Relaxed structures from a DFT study of a free-standing (101) film of 5 cation layers cut from tetragonal (P42/nmc) Hf0.5Zr0.5O2; indexed on a 3.6 × 3.6 × 5.2 Å cell, Hf and Zr in alternate planes, bare

They can include metastable forms, forms that only their symmetry keeps from distorting, and reference structures, such as a clean host or a free molecule. Many lattices were held, and may come from another functional. Learned potentials proposed many of the starting structures, and made any amorphous part.

A film (10 Hf, 40 O and 10 Zr atoms), relaxed in r2SCAN+rVV10:
60
Lattice="7.1594 0 0 3.5797 6.2971 0 0 0 27.4" pbc="T T F"
O 3.576 0.222 7.001
O 7.155 0.222 7.001
O 5.366 3.717 7.188
O 8.946 3.717 7.188
Hf 3.576 4.633 7.826
Hf 7.156 4.633 7.826
Zr 1.786 1.392 7.911
Zr 5.366 1.392 7.911
O 3.576 2.306 8.492
O 7.156 2.306 8.491
O 5.365 5.813 8.736
O 8.944 5.813 8.737
O 3.576 4.425 9.893
O 7.155 4.425 9.893
O 1.787 1.653 10.138
O 5.366 1.653 10.138
Hf 3.577 2.541 10.729
Hf 7.156 2.541 10.729
Zr 5.366 5.651 10.796
Zr 8.946 5.651 10.796
O 3.576 0.245 11.378
O 7.156 0.245 11.378
O 5.364 3.751 11.623
O 8.944 3.751 11.623
O 3.574 2.345 12.816
O 7.154 2.345 12.816
O 5.365 5.9 13.113
O 8.945 5.899 13.113
Hf 3.575 0.478 13.684
Hf 7.155 0.478 13.684
Zr 5.364 3.59 13.714
Zr 8.944 3.59 13.714
O 3.574 4.475 14.302
O 7.154 4.475 14.302
O 1.783 1.708 14.568
O 5.363 1.708 14.567
O 3.573 0.301 15.764
O 7.152 0.301 15.764
O 5.363 3.835 16.035
O 8.943 3.835 16.035
Hf 3.574 4.713 16.605
Hf 7.153 4.713 16.606
Zr 1.784 1.519 16.666
Zr 5.363 1.519 16.666
O 3.574 2.43 17.265
O 7.153 2.43 17.265
O 5.361 5.924 17.501
O 8.941 5.923 17.501
O 3.571 4.542 18.659
O 7.151 4.542 18.659
O 1.784 1.78 18.895
O 5.364 1.78 18.895
Hf 3.576 2.663 19.457
Hf 7.156 2.663 19.457
Zr 5.361 5.717 19.59
Zr 8.941 5.717 19.59
O 3.573 0.394 20.207
O 7.152 0.394 20.207
O 5.358 3.821 20.399
O 8.938 3.821 20.399

A film (10 Hf, 40 O and 10 Zr atoms), relaxed in r2SCAN+rVV10:
60
Lattice="7.1594 0 0 3.5797 6.2971 0 0 0 27.4" pbc="T T F"
O 3.58 0.245 7.005
O 7.16 0.245 7.005
O 5.369 3.738 7.193
O 8.949 3.738 7.193
Hf 3.58 4.657 7.83
Hf 7.159 4.657 7.83
Zr 1.788 1.417 7.915
Zr 5.367 1.417 7.915
O 3.578 2.331 8.495
O 7.158 2.331 8.495
O 5.37 5.836 8.738
O 8.949 5.836 8.738
O 3.58 4.448 9.896
O 7.16 4.448 9.896
O 1.789 1.675 10.141
O 5.369 1.675 10.141
Hf 3.578 2.564 10.731
Hf 7.158 2.564 10.731
Zr 5.369 5.674 10.796
Zr 8.949 5.674 10.796
O 3.579 0.268 11.378
O 7.159 0.268 11.378
O 5.37 3.773 11.622
O 8.95 3.773 11.623
O 3.58 2.368 12.817
O 7.16 2.368 12.817
O 5.369 5.921 13.111
O 8.949 5.921 13.111
Hf 3.579 0.5 13.683
Hf 7.159 0.5 13.683
Zr 5.369 3.613 13.713
Zr 8.949 3.613 13.713
O 3.579 4.499 14.3
O 7.159 4.499 14.3
O 1.79 1.729 14.566
O 5.37 1.729 14.566
O 3.581 0.324 15.763
O 7.161 0.324 15.763
O 5.369 3.858 16.032
O 8.949 3.858 16.032
Hf 3.579 4.736 16.603
Hf 7.159 4.736 16.603
Zr 1.788 1.541 16.664
Zr 5.368 1.541 16.664
O 3.578 2.453 17.262
O 7.158 2.453 17.262
O 5.372 5.945 17.498
O 8.952 5.945 17.498
O 3.584 4.565 18.656
O 7.163 4.565 18.656
O 1.788 1.801 18.891
O 5.368 1.801 18.891
Hf 3.574 2.685 19.453
Hf 7.154 2.685 19.453
Zr 5.371 5.739 19.587
Zr 8.95 5.739 19.587
O 3.58 0.416 20.204
O 7.16 0.416 20.204
O 5.377 3.842 20.395
O 8.957 3.842 20.395
